Relaxed surfaces of VRe2N2 (P63/mmc)

Miller indices refer to the conventional cell with roughly a = 2.8 Å, c = 15.0 Å. A slab's termination, or an adsorbate's site, needn't be the most stable one. Unless it was free, the lattice is the bulk crystal's, which may come from another functional.

A (0001) slab with N2Re2 beyond the crystal's formula (N6Re6V2), relaxed in r2SCAN:
14
Lattice="2.8069 0 0 -1.4035 2.4309 0 0 0 34.539" pbc="T T F"
N 1.403 0.81 7.463
Re 0 1.621 8.599
Re 1.403 0.81 10.771
N 0 1.621 12.214
V 1.403 0.81 13.507
N 0 1.621 14.8
Re 1.403 0.81 16.231
Re 0 1.621 18.308
N 1.403 0.81 19.739
V 0 1.621 21.032
N 1.403 0.81 22.325
Re 0 1.621 23.768
Re 1.403 0.81 25.94
N 0 1.621 27.076

A (0001) slab with N2 beyond the crystal's formula (N10Re8V4), relaxed in r2SCAN:
22
Lattice="2.8069 0 0 0 4.8618 0 0 0 32.1653" pbc="T T F"
N 1.403 2.025 7.624
V 0 1.738 8.615
N 1.403 0.686 9.979
N 0 3.069 9.963
Re 1.403 3.898 11.198
Re 0 1.474 11.298
Re 0 3.102 13.339
Re 1.403 0.653 13.366
N 0 1.476 14.799
N 1.403 3.902 14.813
V 1.403 0.662 16.089
V 0 3.093 16.076
N 0 1.471 17.352
N 1.403 3.907 17.366
Re 1.403 0.671 18.826
Re 0 3.084 18.8
Re 1.403 3.905 20.867
Re 0 1.467 20.967
N 1.403 0.638 22.203
N 0 3.117 22.186
V 1.403 4.169 23.55
N 0 4.456 24.542

A (0001) slab with N2Re4 beyond the crystal's formula (N10Re12V4), relaxed in r2SCAN:
26
Lattice="2.8069 0 0 0 4.8618 0 0 0 34.539" pbc="T T F"
N 1.403 4.155 7.595
Re 1.403 0.854 8.731
Re 0 3.225 8.65
Re 0 1.622 10.801
Re 1.403 4.053 10.764
N 0 3.237 12.186
N 1.403 0.801 12.255
V 0 1.62 13.52
V 1.403 4.057 13.505
N 1.403 0.814 14.807
N 0 3.25 14.796
Re 0 1.624 16.24
Re 1.403 4.053 16.23
Re 1.403 0.808 18.309
Re 0 3.238 18.299
N 0 1.612 19.743
N 1.403 4.047 19.732
V 1.403 0.804 21.034
V 0 3.242 21.019
N 1.403 4.06 22.284
N 0 1.625 22.353
Re 0 3.24 23.737
Re 1.403 0.809 23.775
Re 1.403 4.008 25.808
Re 0 1.637 25.889
N 1.403 0.707 26.944
